Relaxed structures from a DFT study of an O vacancy near the interface of amorphous Al2O3 on bixbyite In2O3(001)

They can include metastable forms and reference structures, such as a clean host or a free molecule. Learned potentials proposed many of the starting structures, and made any amorphous part.

A reaction's end (Al44H2In48O137), relaxed in r2SCAN:
231
Lattice="10.1571 0 0 0 10.1571 0 0 0 26.5713" pbc="T T T"
O 6.494 4.04 0.115
O 1.967 4.521 0.251
O 3.882 9.483 0.341
In 2.689 7.774 0.938
In 7.884 2.705 1.102
In 0.096 4.972 1.068
In 7.612 7.761 1.13
In 0.225 9.835 1.053
In 5.296 0.583 1.237
In 2.714 2.8 1.229
In 5.354 5.443 1.251
O 9.329 1.251 2.076
O 1.218 6.445 2.131
O 6.314 9.103 2.104
O 4.208 4.046 2.228
O 4.018 6.807 2.335
O 1.737 9.18 2.406
O 3.671 1.348 2.544
O 8.752 4.14 2.468
O 6.806 6.345 2.509
O 9.092 8.665 2.453
O 6.511 1.755 2.609
O 1.382 3.647 2.675
In 7.84 0.136 3.294
In 2.669 5.257 3.317
In 0.508 7.776 3.639
In 9.988 2.683 3.673
In 5.53 7.773 3.658
In 4.925 2.685 3.76
In 2.67 0.169 3.993
In 7.8 5.222 4.045
O 1.36 1.721 4.832
O 6.453 3.678 4.822
O 9.137 6.804 4.769
O 4.018 8.735 4.784
O 6.807 9.202 4.796
O 8.752 1.278 4.853
O 3.672 4.15 4.912
O 1.755 6.375 4.884
O 6.336 6.437 5.21
O 1.267 9.125 5.21
O 4.101 1.345 5.282
O 9.221 4.037 5.252
In 7.809 7.786 6.145
In 0.156 0.513 6.217
In 2.696 2.727 6.233
In 7.787 2.697 6.223
In 5.239 4.912 6.24
In 0.18 5.59 6.214
In 2.682 7.798 6.241
In 5.246 9.973 6.188
O 6.336 1.362 7.173
O 1.289 4.073 7.215
O 4.133 6.461 7.207
O 9.211 9.128 7.17
O 6.81 4.123 7.548
O 8.751 6.356 7.532
O 6.47 8.727 7.481
O 1.711 1.308 7.576
O 9.116 1.736 7.636
O 3.64 9.221 7.627
O 4.031 3.687 7.698
O 1.354 6.832 7.653
In 7.733 0.156 8.393
In 2.707 5.294 8.462
In 4.983 7.815 8.709
In 0.494 2.736 8.755
In 5.577 2.703 8.773
In 9.937 7.785 8.753
In 2.601 0.181 9.108
In 7.79 5.232 9.08
H 5.41 9.309 9.739
O 6.456 6.763 9.819
O 6.849 1.349 9.921
O 4.005 1.646 9.911
O 9.127 3.682 9.876
O 1.302 8.78 9.882
O 8.691 9.209 9.93
O 1.748 4.154 9.993
O 3.649 6.551 9.966
O 6.346 4.065 10.303
O 9.206 6.447 10.331
O 1.208 1.388 10.356
H 3.528 9.445 10.949
In 5.226 0.475 11.248
In 7.769 2.734 11.293
In 0.138 4.89 11.308
In 5.231 5.619 11.273
In 7.695 7.786 11.272
In 0.06 10.017 11.313
In 2.671 2.66 11.359
In 2.614 7.856 11.374
O 4.114 4.043 12.146
O 6.216 9.101 12.26
O 9.141 1.381 12.397
O 1.208 6.45 12.361
O 6.378 1.786 12.605
O 8.737 4.132 12.643
O 6.772 6.365 12.609
O 9.021 8.773 12.643
O 1.334 3.653 12.75
O 3.998 6.871 12.694
O 1.556 9.217 12.72
O 3.579 1.322 12.864
In 7.618 0.132 13.448
In 2.71 5.266 13.388
In 4.898 2.724 13.848
In 0.336 7.76 13.821
In 9.971 2.731 13.93
In 5.479 7.738 13.953
In 7.843 5.312 14.155
In 2.535 0.074 14.294
O 3.801 4.239 14.81
O 8.879 6.987 14.891
O 6.941 8.96 14.908
O 4.122 9.036 15.013
O 1.038 1.417 15.101
O 6.699 3.563 15.082
O 8.657 1.118 15.212
O 5.784 1.23 15.199
O 9.324 4.174 15.339
O 6.076 6.138 15.261
O 2.125 6.284 15.25
O 1.084 8.898 15.473
Al 7.23 1.995 15.792
Al 7.972 8.083 15.97
Al 4.759 0.129 16.095
Al 10.116 0.176 16.111
O 3.328 1.163 16.277
Al 6.012 4.729 16.26
Al 3.043 4.93 16.283
O 1.587 3.871 16.423
Al 1.899 2.09 16.736
Al 0.044 4.779 16.726
Al 1.666 7.317 16.663
O 9.112 9.065 16.945
O 4.615 4.083 17.121
O 0.107 6.511 17.204
O 7.45 4.868 17.393
O 7.041 7.593 17.369
O 0.614 1.079 17.546
O 7.285 2.057 17.557
O 2.852 6.126 17.638
O 5.565 9.889 17.588
O 1.455 8.505 18.035
O 9.754 3.937 18.323
Al 7.991 3.466 18.415
Al 7.576 6.31 18.408
Al 9.859 8.126 18.369
O 2.438 2.774 18.476
Al 4.158 3.195 18.562
Al 5.844 8.291 18.585
Al 6.503 0.806 18.718
O 4.134 7.998 18.991
Al 0.748 0.7 19.282
O 5.004 1.809 19.381
Al 1.084 3.586 19.361
Al 3.369 6.227 19.392
O 6.194 6.586 19.407
Al 2.588 8.714 19.363
O 8.89 6.943 19.453
O 6.809 9.4 19.607
O 9.735 9.526 19.622
O 6.925 3.906 19.723
O 4.278 4.562 19.658
O 2.45 0.267 19.773
O 7.712 1.44 20.035
O 0.295 2.188 20.177
O 1.873 4.861 20.281
O 2.101 7.313 20.301
Al 5.937 5.308 20.601
Al 8.229 9.83 20.663
Al 3.932 1.012 20.773
Al 6.488 2.562 20.914
O 4.287 6.261 21.219
Al 8.564 6.779 21.257
Al 3.683 4.244 21.422
O 3.102 2.476 21.514
Al 9.266 2.267 21.57
Al 1.659 6.164 21.643
O 5.539 1.219 21.733
O 7.306 5.672 21.738
O 5.444 3.94 21.789
O 7.897 8.367 21.801
O 3.741 9.495 21.773
O 9.166 0.536 22.021
O 10.049 6.115 22.006
O 7.759 2.947 22.103
Al 3.992 7.72 22.195
O 0.152 3.387 22.512
O 2.505 4.676 22.716
Al 1.833 2.854 22.817
O 1.495 0.971 22.937
O 2.401 7.353 22.863
Al 6.938 4.236 23.082
Al 2.939 10.155 23.2
Al 6.947 8.292 23.344
Al 0.009 0.077 23.397
Al 9.954 4.954 23.405
Al 5.738 1.188 23.477
O 5.223 7.742 23.49
O 0.115 8.572 23.95
O 6.907 10.022 23.98
O 4.115 0.924 24.121
O 6.171 2.732 24.162
O 8.431 4.667 24.171
O 6.125 5.393 24.166
O 7.954 7.372 24.436
Al 1.762 7.71 24.54
O 1.675 3.14 24.599
O 0.856 5.874 24.562
O 2.498 9.359 24.658
O 9.503 1.058 24.78
Al 4.837 6.367 24.886
Al 2.336 4.865 25.13
O 4.118 4.594 25.306
Al 7.491 5.791 25.264
Al 7.936 0.356 25.371
O 3.144 6.822 25.445
Al 9.456 7.77 25.388
Al 0.48 2.254 25.572
Al 5.28 3.282 25.571
Al 3.237 0.482 25.746
O 6.027 6.742 26.283
O 0.885 8.076 26.322
O 8.621 9.151 26.299
O 4.233 2.019 26.43
O 1.604 1.176 26.528
O 6.956 1.183 26.511
O 9.602 3.236 26.548
O 8.801 6.341 26.539

A reaction's end (Al44In48O137), relaxed in r2SCAN:
229
Lattice="10.1571 0 0 0 10.1571 0 0 0 26.5713" pbc="T T T"
O 6.493 4.037 0.118
O 1.962 4.522 0.252
O 3.882 9.478 0.341
In 2.681 7.771 0.94
In 7.879 2.699 1.109
In 0.089 4.967 1.07
In 7.604 7.759 1.135
In 0.217 9.834 1.057
In 5.293 0.577 1.242
In 2.709 2.797 1.225
In 5.349 5.44 1.252
O 9.319 1.246 2.082
O 1.205 6.442 2.132
O 6.31 9.1 2.126
O 4.203 4.04 2.224
O 4.01 6.801 2.333
O 1.726 9.173 2.406
O 3.664 1.344 2.54
O 8.744 4.14 2.471
O 6.797 6.343 2.518
O 9.08 8.663 2.459
O 6.507 1.746 2.616
O 1.374 3.641 2.67
In 7.831 0.127 3.312
In 2.66 5.25 3.311
In 0.489 7.768 3.642
In 9.981 2.679 3.672
In 5.523 7.765 3.668
In 4.919 2.68 3.757
In 2.667 0.161 3.987
In 7.797 5.228 4.052
O 1.352 1.71 4.825
O 6.448 3.679 4.817
O 9.116 6.812 4.79
O 4.011 8.731 4.775
O 6.799 9.195 4.841
O 8.746 1.274 4.857
O 3.66 4.141 4.903
O 1.737 6.362 4.878
O 6.326 6.439 5.232
O 1.258 9.116 5.208
O 4.1 1.337 5.278
O 9.214 4.035 5.252
In 0.152 0.502 6.215
In 2.686 2.713 6.223
In 7.782 2.698 6.223
In 5.229 4.892 6.233
In 0.164 5.589 6.218
In 2.672 7.783 6.218
In 7.775 7.783 6.195
In 5.243 9.974 6.203
O 6.345 1.363 7.175
O 1.273 4.058 7.208
O 4.106 6.433 7.185
O 9.195 9.123 7.175
O 8.743 6.361 7.548
O 1.712 1.288 7.572
O 9.117 1.735 7.635
O 6.802 4.123 7.553
O 6.429 8.748 7.601
O 3.668 9.197 7.61
O 4.024 3.662 7.682
O 1.35 6.826 7.651
In 7.761 0.17 8.406
In 2.688 5.252 8.446
In 4.9 7.758 8.703
In 0.49 2.721 8.76
In 5.572 2.694 8.774
In 9.958 7.788 8.761
In 2.643 0.187 9.097
In 7.778 5.24 9.086
O 6.427 6.824 9.83
O 6.783 1.276 9.942
O 3.998 1.675 9.925
O 9.111 3.67 9.873
O 1.359 8.782 9.892
O 8.735 9.214 9.935
O 1.722 4.144 9.991
O 3.652 6.459 9.96
O 6.359 4.064 10.298
O 9.2 6.441 10.328
O 1.221 1.387 10.355
In 5.149 0.485 11.326
In 7.766 2.71 11.283
In 0.136 4.889 11.309
In 5.252 5.61 11.284
In 7.735 7.785 11.28
In 2.695 7.873 11.332
In 0.101 10.017 11.317
In 2.664 2.681 11.358
O 4.128 4.04 12.158
O 6.246 9.101 12.213
O 1.242 6.459 12.328
O 9.155 1.379 12.388
O 6.383 1.788 12.617
O 8.739 4.121 12.64
O 6.799 6.365 12.608
O 9.073 8.777 12.649
O 4.029 6.881 12.687
O 1.651 9.218 12.68
O 1.341 3.663 12.758
O 3.591 1.319 12.862
In 7.644 0.133 13.43
In 2.722 5.278 13.378
In 0.386 7.747 13.807
In 4.911 2.739 13.858
In 9.976 2.734 13.926
In 5.501 7.739 13.952
In 7.864 5.314 14.155
In 2.55 0.074 14.305
O 3.814 4.261 14.809
O 8.908 6.99 14.88
O 6.966 8.961 14.886
O 4.143 9.036 15.017
O 1.048 1.424 15.096
O 6.709 3.567 15.085
O 8.667 1.123 15.206
O 5.79 1.236 15.205
O 2.123 6.296 15.242
O 9.333 4.174 15.342
O 6.098 6.144 15.261
O 1.095 8.909 15.456
Al 7.239 1.996 15.791
Al 7.992 8.082 15.957
Al 4.767 0.135 16.1
Al 10.123 0.183 16.103
O 3.333 1.166 16.277
Al 6.023 4.735 16.261
Al 3.051 4.938 16.281
O 1.597 3.878 16.422
Al 1.905 2.097 16.735
Al 0.051 4.783 16.727
Al 1.673 7.321 16.663
O 9.126 9.069 16.936
O 4.624 4.088 17.119
O 0.115 6.515 17.205
O 7.46 4.872 17.393
O 7.057 7.602 17.361
O 0.619 1.084 17.542
O 7.297 2.059 17.557
O 2.862 6.135 17.633
O 5.576 9.894 17.588
O 1.462 8.513 18.028
O 9.762 3.941 18.323
Al 7.999 3.47 18.415
Al 7.585 6.317 18.402
Al 9.865 8.132 18.365
O 2.444 2.778 18.474
Al 4.165 3.199 18.56
Al 5.854 8.297 18.579
Al 6.512 0.81 18.719
O 4.142 8.007 18.986
Al 0.753 0.704 19.278
O 5.01 1.813 19.38
Al 1.091 3.588 19.363
Al 3.384 6.237 19.388
O 6.198 6.588 19.396
Al 2.594 8.719 19.359
O 8.896 6.949 19.451
O 6.817 9.402 19.605
O 9.741 9.53 19.618
O 6.929 3.908 19.721
O 4.283 4.567 19.654
O 2.455 0.271 19.77
O 7.717 1.444 20.038
O 0.299 2.19 20.175
O 1.88 4.86 20.285
O 2.106 7.314 20.293
Al 5.942 5.311 20.596
Al 8.235 9.832 20.663
Al 3.935 1.015 20.772
Al 6.491 2.565 20.914
O 4.293 6.269 21.213
Al 8.567 6.782 21.255
Al 3.683 4.246 21.418
O 3.104 2.478 21.513
Al 9.267 2.269 21.568
Al 1.662 6.167 21.638
O 5.541 1.222 21.733
O 7.308 5.677 21.735
O 5.446 3.944 21.786
O 7.901 8.37 21.801
O 3.743 9.498 21.771
O 9.17 0.538 22.021
O 10.052 6.117 22.003
O 7.761 2.95 22.103
Al 3.995 7.723 22.195
O 0.154 3.39 22.51
O 2.51 4.678 22.717
Al 1.835 2.857 22.818
O 1.496 0.973 22.939
O 2.401 7.356 22.858
Al 6.938 4.239 23.082
Al 2.939 -0.001 23.2
Al 6.949 8.294 23.344
Al 0.01 0.079 23.399
Al 9.955 4.956 23.403
Al 5.739 1.189 23.477
O 5.224 7.744 23.49
O 0.114 8.573 23.95
O 6.908 10.023 23.979
O 4.116 0.923 24.12
O 6.17 2.734 24.162
O 8.432 4.67 24.169
O 6.125 5.395 24.166
O 7.954 7.373 24.436
Al 1.76 7.71 24.537
O 1.673 3.143 24.6
O 0.856 5.877 24.559
O 2.498 9.358 24.656
O 9.501 1.058 24.781
Al 4.836 6.367 24.887
Al 2.336 4.868 25.131
O 4.119 4.594 25.312
Al 7.491 5.792 25.264
Al 7.934 0.356 25.373
O 3.142 6.82 25.442
Al 9.454 7.772 25.39
Al 0.478 2.254 25.572
Al 5.279 3.279 25.574
Al 3.237 0.479 25.746
O 6.026 6.742 26.286
O 0.883 8.076 26.321
O 8.617 9.15 26.303
O 4.231 2.015 26.429
O 1.603 1.175 26.527
O 6.951 1.179 26.513
O 8.797 6.341 26.541
O 9.598 3.231 26.551

A reaction's end (Al44H2In48O137), relaxed in HSE06:
231
Lattice="10.1571 0 0 0 10.1571 0 0 0 26.5713" pbc="T T T"
O 6.456 4.008 0.144
O 1.949 4.487 0.238
O 3.877 9.484 0.337
In 2.687 7.776 0.94
In 7.872 2.691 1.097
In 0.092 4.951 1.067
In 7.615 7.757 1.14
In 0.218 9.837 1.062
In 5.297 0.565 1.228
In 2.715 2.79 1.229
In 5.364 5.438 1.266
O 9.313 1.241 2.073
O 1.208 6.431 2.114
O 6.311 9.089 2.121
O 4.199 4.042 2.22
O 4.014 6.799 2.328
O 1.726 9.166 2.397
O 3.671 1.334 2.533
O 8.744 4.132 2.456
O 6.803 6.345 2.516
O 9.083 8.665 2.454
O 6.504 1.729 2.598
O 1.376 3.637 2.66
In 7.826 0.123 3.3
In 2.659 5.245 3.299
In 0.491 7.754 3.621
In 4.922 2.662 3.735
In 9.981 2.673 3.651
In 5.523 7.76 3.672
In 2.674 0.15 3.977
In 7.803 5.219 4.038
O 8.742 1.271 4.841
O 1.352 1.694 4.79
O 6.455 3.658 4.797
O 9.123 6.801 4.773
O 4.017 8.727 4.805
O 6.799 9.193 4.835
O 3.666 4.117 4.884
O 1.73 6.35 4.86
O 9.213 4.027 5.233
O 6.334 6.428 5.226
O 1.262 9.105 5.192
O 4.109 1.324 5.275
In 0.136 0.493 6.17
In 2.682 2.711 6.181
In 7.788 2.691 6.207
In 5.239 4.846 6.187
In 0.161 5.579 6.196
In 2.651 7.775 6.197
In 7.797 7.784 6.162
In 5.255 9.974 6.205
O 4.067 6.357 7.101
O 6.358 1.346 7.202
O 1.273 4.054 7.193
O 9.204 9.123 7.173
O 1.687 1.299 7.51
O 6.795 4.117 7.543
O 8.748 6.362 7.538
O 9.114 1.732 7.622
O 1.354 6.821 7.644
O 6.458 8.738 7.589
O 4.015 3.621 7.699
O 3.716 9.138 7.705
In 7.787 0.174 8.407
In 2.676 5.227 8.42
In 4.981 7.583 8.521
In 0.479 2.733 8.721
In 9.968 7.786 8.736
In 5.584 2.688 8.754
In 2.576 0.208 8.999
In 7.785 5.245 9.062
O 6.425 6.829 9.837
O 9.125 3.693 9.857
O 3.656 6.495 9.919
O 1.436 8.778 9.903
O 8.776 9.222 9.938
O 6.826 1.323 9.974
O 4.021 1.498 9.966
O 1.741 4.145 10.001
O 1.231 1.392 10.316
O 6.361 4.067 10.297
O 9.212 6.456 10.329
H 4.319 8.92 10.472
H 4.86 8.728 10.981
In 2.667 2.668 11.346
In 7.829 2.759 11.285
In 0.131 4.87 11.295
In 5.243 5.601 11.276
In 2.484 7.638 11.333
In 7.753 7.8 11.271
In 0.128 10.033 11.314
In 5.31 0.775 11.454
O 4.133 4.026 12.174
O 6.226 9.203 12.164
O 9.192 1.389 12.399
O 1.159 6.388 12.436
O 8.756 4.155 12.648
O 6.768 6.42 12.61
O 9.079 8.794 12.648
O 6.507 1.915 12.739
O 3.984 6.878 12.657
O 1.683 9.172 12.653
O 1.359 3.634 12.757
O 3.657 1.32 12.873
In 2.716 5.238 13.417
In 7.7 0.14 13.455
In 0.347 7.766 13.844
In 9.995 2.743 13.937
In 4.919 2.76 13.935
In 5.478 7.731 13.951
In 7.851 5.321 14.155
In 2.554 0.054 14.291
O 3.805 4.249 14.84
O 8.882 6.987 14.889
O 6.966 8.947 14.851
O 4.158 9.049 15.001
O 1.055 1.409 15.087
O 6.709 3.581 15.128
O 8.671 1.119 15.226
O 5.8 1.243 15.234
O 9.328 4.169 15.34
O 6.086 6.138 15.255
O 2.162 6.286 15.275
O 1.095 8.914 15.446
Al 7.251 2.006 15.81
Al 7.972 8.084 15.96
Al 4.769 0.137 16.105
Al 10.134 0.177 16.107
O 3.335 1.164 16.255
Al 6.031 4.753 16.292
Al 3.048 4.928 16.316
O 1.589 3.867 16.423
Al 1.911 2.087 16.733
Al 0.04 4.768 16.731
Al 1.675 7.278 16.7
O 9.126 9.059 16.925
O 4.627 4.101 17.139
O 0.107 6.498 17.199
O 7.465 4.886 17.414
O 7.042 7.605 17.364
O 0.634 1.073 17.539
O 7.301 2.062 17.573
O 5.568 9.894 17.596
O 2.843 6.112 17.668
O 1.46 8.493 18.033
O 9.758 3.934 18.324
Al 7.996 3.473 18.43
Al 7.588 6.333 18.416
Al 9.86 8.142 18.366
O 2.449 2.777 18.468
Al 4.168 3.201 18.576
Al 5.843 8.296 18.595
Al 6.505 0.814 18.73
O 4.134 7.993 18.99
Al 0.758 0.705 19.279
O 5.004 1.808 19.382
Al 1.095 3.589 19.358
Al 3.348 6.213 19.422
O 6.205 6.596 19.41
Al 2.594 8.711 19.368
O 8.9 6.962 19.452
O 6.817 9.407 19.604
O 9.738 9.54 19.607
O 6.924 3.904 19.729
O 4.287 4.563 19.669
O 2.454 0.264 19.768
O 7.713 1.444 20.048
O 0.3 2.193 20.166
O 1.881 4.883 20.249
O 2.105 7.325 20.316
Al 5.943 5.313 20.604
Al 8.238 9.833 20.663
Al 3.932 1.016 20.78
Al 6.489 2.568 20.927
O 4.284 6.262 21.218
Al 8.57 6.785 21.261
Al 3.696 4.243 21.428
O 3.102 2.482 21.507
Al 9.263 2.264 21.563
O 5.533 1.229 21.736
O 7.314 5.676 21.73
Al 1.667 6.162 21.652
O 5.452 3.948 21.794
O 7.9 8.372 21.796
O 3.739 9.499 21.772
O 9.181 0.535 22.013
O 10.055 6.115 21.998
O 7.761 2.947 22.11
Al 3.989 7.721 22.198
O 0.148 3.392 22.49
O 2.493 4.675 22.685
Al 1.824 2.857 22.804
O 1.499 0.974 22.931
O 2.406 7.352 22.869
Al 6.945 4.239 23.09
Al 2.94 0.001 23.202
Al 6.944 8.305 23.339
Al 0.016 0.081 23.4
Al 9.965 4.954 23.399
Al 5.735 1.196 23.482
O 5.228 7.743 23.48
O 0.12 8.578 23.949
O 6.908 10.032 23.972
O 4.115 0.924 24.119
O 6.165 2.74 24.164
O 8.438 4.689 24.162
O 6.134 5.401 24.166
O 7.957 7.399 24.43
O 0.87 5.871 24.548
Al 1.765 7.71 24.547
O 1.654 3.148 24.579
O 2.499 9.362 24.653
O 9.502 1.06 24.773
Al 4.835 6.354 24.894
Al 2.328 4.86 25.134
Al 7.499 5.826 25.246
O 4.108 4.59 25.272
Al 7.938 0.356 25.367
Al 9.458 7.79 25.393
O 3.147 6.82 25.454
Al 0.477 2.259 25.572
Al 5.266 3.279 25.574
Al 3.232 0.484 25.747
O 6.03 6.724 26.285
O 0.889 8.08 26.315
O 8.623 9.158 26.305
O 4.221 2.013 26.424
O 1.598 1.179 26.522
O 6.949 1.171 26.504
O 9.586 3.228 26.543
O 8.799 6.355 26.53

A reaction's end (Al44H2In48O137), relaxed in HSE06:
231
Lattice="10.1571 0 0 0 10.1571 0 0 0 26.5713" pbc="T T T"
O 6.449 4.001 0.168
O 1.953 4.492 0.256
O 3.874 9.496 0.361
In 2.693 7.783 0.951
In 7.878 2.697 1.114
In 0.097 4.959 1.083
In 7.625 7.763 1.145
In 0.226 9.84 1.073
In 5.299 0.582 1.245
In 2.721 2.798 1.248
In 5.366 5.444 1.274
O 9.327 1.249 2.094
O 1.217 6.435 2.142
O 6.321 9.098 2.11
O 4.201 4.056 2.248
O 4.021 6.808 2.34
O 1.733 9.179 2.42
O 8.754 4.135 2.478
O 6.814 6.349 2.52
O 9.096 8.67 2.468
O 3.675 1.35 2.56
O 6.506 1.741 2.622
O 1.386 3.642 2.689
In 7.84 0.137 3.306
In 2.668 5.254 3.328
In 0.512 7.771 3.646
In 9.992 2.68 3.684
In 5.537 7.777 3.665
In 4.926 2.687 3.769
In 2.675 0.168 4.005
In 7.806 5.221 4.054
O 1.364 1.716 4.843
O 6.457 3.679 4.827
O 9.142 6.802 4.779
O 4.027 8.736 4.793
O 6.811 9.199 4.802
O 8.759 1.281 4.86
O 3.677 4.146 4.925
O 1.757 6.376 4.889
O 6.343 6.435 5.214
O 1.276 9.123 5.215
O 4.106 1.344 5.289
O 9.223 4.04 5.257
In 0.162 0.512 6.223
In 2.701 2.726 6.241
In 7.792 2.697 6.228
In 5.244 4.912 6.244
In 0.184 5.59 6.221
In 2.687 7.797 6.245
In 7.813 7.786 6.151
In 5.252 9.974 6.194
O 6.346 1.361 7.176
O 1.295 4.073 7.219
O 4.135 6.458 7.21
O 9.215 9.129 7.172
O 6.813 4.123 7.55
O 8.761 6.359 7.536
O 6.474 8.732 7.48
O 1.714 1.311 7.583
O 9.123 1.736 7.635
O 3.644 9.217 7.631
O 4.038 3.688 7.703
O 1.359 6.829 7.653
In 7.74 0.158 8.393
In 2.712 5.293 8.464
In 4.989 7.812 8.707
In 0.497 2.738 8.757
In 5.585 2.706 8.774
In 9.945 7.788 8.754
In 2.607 0.184 9.109
In 7.796 5.233 9.081
H 5.412 9.306 9.735
O 6.461 6.76 9.816
O 6.855 1.357 9.916
O 4.013 1.64 9.917
O 9.132 3.688 9.876
O 1.31 8.785 9.881
O 8.701 9.211 9.923
O 1.748 4.156 9.99
O 3.657 6.551 9.964
O 6.353 4.067 10.3
O 9.213 6.449 10.326
O 1.217 1.392 10.354
H 3.535 9.442 10.948
In 5.244 0.482 11.244
In 7.772 2.739 11.293
In 0.144 4.895 11.307
In 5.237 5.619 11.272
In 7.699 7.79 11.263
In 0.068 10.022 11.308
In 2.676 2.666 11.36
In 2.621 7.855 11.374
O 4.114 4.05 12.145
O 6.233 9.112 12.249
O 9.144 1.384 12.393
O 1.217 6.453 12.368
O 6.382 1.787 12.603
O 8.742 4.136 12.635
O 6.775 6.37 12.598
O 9.027 8.781 12.625
O 1.336 3.661 12.743
O 4.004 6.871 12.691
O 1.559 9.22 12.713
O 3.574 1.335 12.867
In 7.628 0.132 13.443
In 2.72 5.269 13.392
In 4.897 2.717 13.847
In 0.331 7.773 13.805
In 9.979 2.733 13.92
In 5.489 7.739 13.943
In 7.847 5.311 14.147
In 2.539 0.072 14.288
O 3.81 4.237 14.807
O 8.881 6.987 14.867
O 6.952 8.953 14.891
O 4.137 9.048 14.986
O 1.032 1.406 15.089
O 6.702 3.561 15.081
O 8.653 1.114 15.207
O 5.784 1.237 15.203
O 6.094 6.134 15.248
O 9.328 4.167 15.324
O 2.136 6.266 15.258
O 1.084 8.887 15.458
Al 7.232 1.994 15.794
Al 7.974 8.071 15.958
Al 4.761 0.128 16.088
Al 10.121 0.166 16.102
O 3.322 1.152 16.257
Al 6.009 4.728 16.251
Al 3.04 4.918 16.284
O 1.585 3.855 16.417
Al 1.9 2.078 16.728
Al 0.041 4.765 16.716
Al 1.654 7.29 16.666
O 9.116 9.054 16.93
O 4.614 4.085 17.121
O 0.092 6.495 17.189
O 7.441 4.869 17.394
O 7.043 7.593 17.365
O 0.624 1.063 17.538
O 7.284 2.055 17.561
O 2.835 6.108 17.643
O 5.558 9.89 17.588
O 1.449 8.482 18.034
O 9.748 3.929 18.311
Al 7.984 3.468 18.411
Al 7.577 6.312 18.405
Al 9.851 8.13 18.361
O 2.44 2.767 18.468
Al 4.157 3.195 18.563
Al 5.842 8.29 18.585
Al 6.495 0.807 18.721
O 4.132 7.983 18.982
Al 0.753 0.697 19.276
Al 1.085 3.584 19.346
O 4.999 1.808 19.383
Al 3.344 6.208 19.397
O 6.204 6.59 19.411
O 8.892 6.946 19.448
Al 2.59 8.703 19.356
O 6.808 9.403 19.601
O 9.732 9.53 19.61
O 6.929 3.902 19.727
O 4.281 4.559 19.66
O 2.451 0.254 19.771
O 7.707 1.438 20.046
O 0.294 2.188 20.164
O 1.873 4.875 20.246
O 2.112 7.319 20.316
Al 5.939 5.309 20.601
Al 8.231 9.83 20.657
Al 3.927 1.013 20.779
Al 6.486 2.565 20.921
O 4.283 6.253 21.221
Al 8.565 6.779 21.254
Al 3.689 4.242 21.419
O 3.098 2.478 21.512
Al 9.258 2.262 21.559
Al 1.667 6.159 21.645
O 5.53 1.228 21.74
O 7.309 5.672 21.737
O 5.448 3.944 21.792
O 7.897 8.368 21.798
O 3.741 9.498 21.784
O 9.178 0.533 22.017
O 10.055 6.117 22.001
O 7.756 2.943 22.111
Al 3.989 7.716 22.195
O 0.144 3.387 22.497
O 2.486 4.673 22.684
Al 1.822 2.857 22.807
O 1.5 0.974 22.948
O 2.408 7.347 22.874
Al 6.946 4.242 23.086
Al 2.945 0.003 23.211
Al 6.945 8.306 23.341
Al 0.014 0.085 23.403
Al 9.971 4.955 23.399
Al 5.735 1.2 23.483
O 5.228 7.736 23.485
O 0.128 8.584 23.964
O 6.906 10.032 23.983
O 4.117 0.929 24.134
O 6.168 2.739 24.175
O 8.443 4.693 24.165
O 6.137 5.394 24.18
O 7.959 7.407 24.442
Al 1.773 7.71 24.55
O 1.652 3.154 24.589
O 0.872 5.875 24.561
O 2.509 9.36 24.666
O 9.501 1.063 24.784
Al 4.839 6.358 24.897
Al 2.326 4.86 25.145
Al 7.507 5.832 25.245
O 4.107 4.593 25.284
Al 7.936 0.359 25.377
Al 9.465 7.795 25.401
O 3.151 6.826 25.471
Al 0.476 2.262 25.58
Al 5.268 3.284 25.58
Al 3.234 0.487 25.757
O 6.035 6.725 26.293
O 0.894 8.087 26.337
O 8.63 9.163 26.317
O 4.222 2.02 26.441
O 1.598 1.184 26.537
O 6.96 1.173 26.526
O 8.806 6.357 26.54
O 9.591 3.233 26.562
